Relaxed surfaces of In2Ga4O9 (P-3c1)

Miller indices refer to the conventional cell with roughly a = 5.2 Å, c = 14.0 Å. A slab's termination, or an adsorbate's site, needn't be the most stable one. Unless it was free, the lattice is the bulk crystal's, which may come from another functional.

A (0001) slab with H added as an adsorbate (8 Ga, 1 H, 4 In and 18 O atoms, net moment 1 μB), relaxed in r2SCAN with the first 21 atoms held:
31
Lattice="5.1577 0 0 -2.5789 4.4667 0 0 0 27.6542" pbc="T T F"
O 3.277 0.137 6.79
O 1.058 1.56 6.79
O 3.401 2.77 6.79
Ga 0 2.978 6.803
In 0 0 7.609
Ga 2.579 1.489 8.095
O -0.832 1.469 9.093
O 1.723 3.012 9.093
O -0.891 4.453 9.093
Ga 0 2.978 10.013
In 0 0 10.603
O 0.838 1.723 11.46
O -1.505 2.879 11.46
O 0.667 4.331 11.46
Ga 2.579 1.489 12.291
Ga 0 2.978 12.864
O 1.912 0.136 13.694
O 4.084 1.588 13.694
O 1.74 2.743 13.694
In 0 0 14.551
Ga 2.579 1.489 15.142
O 0.858 1.484 16.043
O 3.387 3.03 16.043
O 0.941 4.457 16.028
Ga -0.042 2.991 16.891
In 0.091 0.022 17.564
O -0.738 1.72 18.32
O -0.544 4.329 18.285
O 1.721 2.851 18.573
Ga 2.801 1.338 19.136
H 0.957 3.02 19.147

A (0001) slab (8 Ga, 4 In and 18 O atoms), relaxed in r2SCAN with the first 21 atoms held:
30
Lattice="5.1577 0 0 -2.5789 4.4667 0 0 0 27.6542" pbc="T T F"
O 3.277 0.137 6.79
O 1.058 1.56 6.79
O 3.401 2.77 6.79
Ga 0 2.978 6.803
In 0 0 7.609
Ga 2.579 1.489 8.095
O -0.832 1.469 9.093
O 1.723 3.012 9.093
O -0.891 4.453 9.093
Ga 0 2.978 10.013
In 0 0 10.603
O 0.838 1.723 11.46
O -1.505 2.879 11.46
O 0.667 4.331 11.46
Ga 2.579 1.489 12.291
Ga 0 2.978 12.864
O 1.912 0.136 13.694
O 4.084 1.588 13.694
O 1.74 2.743 13.694
In 0 0 14.551
Ga 2.579 1.489 15.142
O 3.471 0.014 16.061
O 0.857 1.455 16.061
O 3.411 2.997 16.063
Ga 0.002 2.978 17.062
In 0.001 0 17.546
Ga 2.581 1.489 18.354
O -0.82 1.696 18.367
O 1.522 2.906 18.365
O -0.697 4.33 18.365

A (0001) slab (8 Ga, 4 In and 18 O atoms), relaxed in r2SCAN with the first 11 atoms held:
30
Lattice="5.1577 0 0 -2.5789 4.4667 0 0 0 27.494" pbc="T T F"
Ga 2.579 1.489 11.208
Ga 0 2.978 11.733
O 3.235 0.132 12.592
O 1.076 1.6 12.592
O 3.426 2.735 12.592
In 0 0 13.404
Ga 2.579 1.489 14.09
O 1.657 0 14.931
O -0.829 1.435 14.931
O 1.75 3.031 14.931
Ga 0 2.978 15.772
Ga 2.579 1.489 7.923
O 0.802 1.519 7.995
O -1.665 3.013 7.995
O 0.863 4.402 7.995
Ga 0 2.978 8.91
In 0 0 9.322
O -0.845 1.693 10.333
O 1.535 2.888 10.333
O -0.69 4.352 10.333
In 0 0 16.437
O 0.864 1.704 17.293
O -1.535 2.866 17.293
O 0.671 4.363 17.293
Ga 2.579 1.489 18.325
Ga 0 2.978 18.601
O 1.962 0.048 19.548
O 4.135 1.675 19.548
O 1.64 2.744 19.548
In 0 0 19.832

A (10-10) slab (24 Ga, 12 In and 54 O atoms), relaxed in r2SCAN:
90
Lattice="5.1577 0 0 0 13.8391 0 0 0 26.736" pbc="T T F"
O 0.932 1.32 7.123
O 1.611 5.965 7.1
O 4.226 8.24 7.123
O 3.547 12.884 7.1
O 3.293 3.274 7.47
O 1.865 10.194 7.47
Ga 0.132 6.759 7.627
Ga 5.026 13.679 7.627
Ga 4.924 2.634 7.781
Ga 0.234 9.554 7.781
In 2.34 1.814 8.741
In 2.497 4.949 8.663
In 2.817 8.733 8.741
In 2.66 11.869 8.663
O 4.317 1.135 8.932
O 0.841 8.054 8.932
O 0.858 3.514 8.962
O 4.365 5.885 8.989
O 4.3 10.434 8.962
O 0.793 12.804 8.989
O 3.373 3.514 10.302
O 1.784 10.433 10.302
Ga 5.09 4.351 10.45
Ga 0.068 11.271 10.45
Ga 5.116 0.264 10.481
O 1.478 5.787 10.456
Ga 0.041 7.183 10.481
O 3.68 12.707 10.456
O 1.679 1.152 10.602
O 3.479 8.071 10.602
O 4.308 5.816 11.651
O 0.849 12.736 11.651
O 4.034 1.135 11.79
Ga 2.573 2.664 11.812
O 1.124 8.054 11.79
Ga 2.585 9.584 11.812
O 0.804 3.466 11.938
Ga 2.564 6.642 11.872
O 4.354 10.386 11.938
Ga 2.593 13.561 11.872
O 1.893 1.101 13.23
O 3.265 8.02 13.23
In 5.151 1.947 13.349
In 0.007 8.867 13.349
O 3.474 3.46 13.368
In 5.151 4.972 13.387
O 1.684 10.379 13.368
In 0.007 11.892 13.387
O 1.893 5.819 13.506
O 3.265 12.739 13.506
O 0.804 3.453 14.798
O 4.354 10.373 14.798
Ga 2.564 0.278 14.864
Ga 2.573 4.255 14.924
O 4.034 5.785 14.946
Ga 2.593 7.197 14.864
Ga 2.585 11.175 14.924
O 1.124 12.704 14.946
O 4.308 1.103 15.085
O 0.849 8.023 15.085
O 1.679 5.768 16.134
O 3.479 12.687 16.134
O 1.478 1.132 16.28
Ga 5.09 2.568 16.286
Ga 5.116 6.656 16.255
O 3.68 8.052 16.28
Ga 0.068 9.488 16.286
Ga 0.041 13.575 16.255
O 3.373 3.406 16.434
O 1.784 10.325 16.434
O 4.365 1.035 17.747
O 0.793 7.954 17.747
O 0.858 3.406 17.774
O 4.317 5.785 17.804
O 4.3 10.325 17.774
O 0.841 12.704 17.804
In 2.34 5.106 17.995
In 2.817 12.025 17.995
In 2.497 1.97 18.073
In 2.66 8.89 18.073
Ga 4.924 4.285 18.955
Ga 0.234 11.205 18.955
Ga 0.132 0.16 19.109
Ga 5.026 7.08 19.109
O 3.293 3.645 19.266
O 1.865 10.565 19.266
O 1.611 0.955 19.636
O 0.932 5.599 19.613
O 3.547 7.874 19.636
O 4.226 12.519 19.613

A (01-11) slab (24 Ga, 12 In and 54 O atoms), relaxed in r2SCAN:
90
Lattice="5.1577 0 0 -2.5789 14.5421 0 0 0 27.699" pbc="T T F"
O 3.32 4.135 7.293
O 0.824 2.17 7.386
Ga -0.172 3.72 7.795
O -0.614 7.021 8.052
In 2.74 6.042 8.205
O 3.194 0.601 8.26
Ga 4.936 1.024 8.447
O 1.023 4.82 8.585
In 2.403 2.751 8.775
O 3.433 9.579 8.81
Ga -0.108 8.656 8.94
O 1.548 7.42 9.315
O -0.885 12.196 9.325
O 4.449 2.681 9.358
Ga 2.743 11.21 9.598
O 1.094 9.975 9.734
Ga 0.072 6.06 9.788
O 0.7 0.459 9.929
In -0.007 14.006 9.934
O 3.534 5.215 10.001
Ga 2.6 8.621 10.378
O 1.675 12.648 10.489
O -0.785 7.814 10.559
O 1.782 2.97 10.804
Ga 0.02 2.156 11.053
In 0.03 11.222 11.073
O 3.255 10.359 11.308
O 3.669 0.761 11.379
O 0.899 5.622 11.478
Ga 2.633 4.758 11.587
Ga 2.541 13.873 11.732
O -0.852 13.118 11.96
O 4.088 3.316 12.086
O 1.942 8.319 12.187
In 0.048 7.503 12.43
O 0.861 1.155 12.506
Ga 2.608 2.003 12.502
O 3.54 6.03 12.837
O 0.849 10.926 12.99
Ga 2.576 10.004 13.072
In 0.026 4.621 13.301
O 1.918 3.76 13.367
O 1.71 13.543 13.464
O -1.084 8.74 13.652
Ga -0.065 12.774 13.68
Ga 2.644 7.256 14.019
O -1.494 11.29 14.047
O 0.869 6.487 14.235
O 3.24 1.728 14.332
In -0.026 0.867 14.398
Ga 0.003 10.026 14.627
O 1.73 9.104 14.709
O -0.961 14 14.862
Ga 2.549 3.485 15.197
O 4.297 4.333 15.193
In 2.531 12.527 15.269
O 0.637 11.711 15.512
O 1.07 2.172 15.613
O 3.431 6.912 15.739
Ga 0.037 6.157 15.967
Ga 2.525 0.73 16.112
O 1.68 14.408 16.221
O 1.489 4.727 16.32
O -0.676 9.671 16.391
Ga -0.02 3.332 16.646
In 2.548 8.808 16.626
O 3.376 2.518 16.895
O -1.794 12.216 17.14
O 0.904 7.382 17.21
Ga -0.021 11.409 17.321
O 1.624 0.273 17.698
O -0.7 5.029 17.77
In 2.585 6.024 17.765
Ga 2.507 13.97 17.911
O 1.485 10.055 17.965
Ga -0.164 8.82 18.101
O 0.709 2.807 18.341
O 3.463 7.834 18.374
O 1.031 12.61 18.384
Ga 2.686 11.374 18.759
In 2.755 2.737 18.924
O -0.854 10.451 18.889
O 4.135 0.668 19.114
Ga 0.222 4.464 19.252
O 1.963 4.887 19.439
In -0.161 13.988 19.494
O -1.965 13.009 19.647
Ga 0.172 1.768 19.904
O 4.334 3.318 20.313
O 1.838 1.353 20.406

A (10-13) slab (32 Ga, 16 In and 72 O atoms), relaxed in r2SCAN:
120
Lattice="5.1577 0 0 2.5789 19.2635 0 0 0 26.7177" pbc="T T F"
O 2.444 3.89 7.035
O 3.087 7.297 6.991
O 7.374 17.808 7.031
O 0.848 1.678 7.158
O 6.335 14.992 7.367
In 5.375 3.682 7.475
Ga 2.429 5.77 7.604
Ga 5.138 0.152 7.834
O 4.29 10.306 7.78
O 5.731 5.656 7.874
Ga 2.584 2.218 7.968
O 3.683 13.463 8.02
In 5.766 17.053 7.953
Ga 3.314 8.713 8.077
O 3.311 0.535 8.165
Ga 2.771 15.042 8.268
O 1.843 9.73 8.471
In 2.837 11.623 8.57
Ga 5.368 13.925 8.762
O 4.281 15.95 8.838
O 4.135 3.021 8.97
O 6.046 12.224 9.218
O 3.14 5.601 9.304
Ga 5.423 10.133 9.283
O 3.449 18.832 9.368
O 4.463 8.417 9.602
O 1.73 2.454 9.72
In 5.084 6.409 9.812
O 6.773 14.963 9.819
Ga 2.495 4.182 10.221
O 6.067 17.601 10.177
In 2.573 0.39 10.283
O 3.71 11.246 10.469
Ga 5.106 2.717 10.625
O 0.713 4.595 10.707
O 4.58 13.996 10.725
Ga 5.203 15.971 10.856
Ga 2.593 18.241 10.947
O 1.43 7.376 11.025
O 4.414 0.989 11.061
O 6.041 10.342 11.201
Ga 5.18 12.19 11.341
O 3.463 16.564 11.439
In 2.653 14.342 11.504
O 3.625 3.721 11.576
O 4.165 6.46 11.967
In 5.12 8.562 11.952
Ga 2.62 10.806 12.026
O 1.728 12.603 12.138
O 4.103 19.238 12.083
O 0.658 2.681 12.472
Ga 2.455 7.081 12.538
O 6.126 15.536 12.503
Ga 5.065 4.903 12.578
O 3.217 9.062 12.615
O 6.88 18.432 12.851
Ga 5.154 0.98 13.034
O 4.127 11.832 12.965
O 1.678 5.343 13.198
In 2.5 3.226 13.26
O 3.48 14.542 13.52
In 2.658 16.658 13.458
Ga 5.162 18.904 13.684
O 6.189 8.052 13.752
O 3.435 1.453 13.867
O 1.941 10.822 14.102
Ga 5.25 14.981 14.14
O 4.189 4.348 14.215
Ga 2.703 12.804 14.18
O 4.5 17.204 14.245
O 1.054 0.646 14.634
O 3.429 7.281 14.58
Ga 2.538 9.078 14.691
In 5.195 11.322 14.765
O 6.151 13.424 14.75
O 6.691 16.163 15.141
In 2.505 5.542 15.213
O 1.694 3.32 15.279
Ga 5.136 7.694 15.377
O 4.275 9.542 15.517
O 3.728 12.509 15.693
O 5.902 18.895 15.657
Ga 2.564 1.643 15.771
Ga 5.112 3.914 15.862
O 5.735 5.889 15.993
O 4.445 15.289 16.011
Ga 5.209 17.167 16.092
O 1.447 8.639 16.248
In 5.163 0.231 16.435
O 4.248 2.283 16.54
Ga 2.663 15.702 16.497
O 3.543 4.921 16.898
In 5.231 13.475 16.906
O 3.428 17.43 16.998
O 5.853 11.467 17.116
O 1.708 1.053 17.349
Ga 4.893 9.752 17.435
O 2.018 14.284 17.414
O 4.269 7.661 17.5
O 6.181 16.863 17.748
O 0.876 3.934 17.879
Ga 4.947 5.959 17.956
In 2.32 8.261 18.147
O 3.315 10.154 18.247
Ga 2.387 4.842 18.45
O 4.425 0.086 18.553
Ga 1.844 11.171 18.641
O 1.475 6.421 18.698
In 4.55 2.831 18.765
O 4.584 14.228 18.844
Ga 2.574 17.666 18.75
Ga 2.598 0.468 18.884
O 6.026 9.578 18.938
Ga 2.728 14.115 19.114
In 4.94 16.203 19.243
O 3.981 4.892 19.351
O 4.309 18.206 19.56
O 2.941 2.076 19.686
O 2.071 12.587 19.727
O 2.714 15.994 19.683
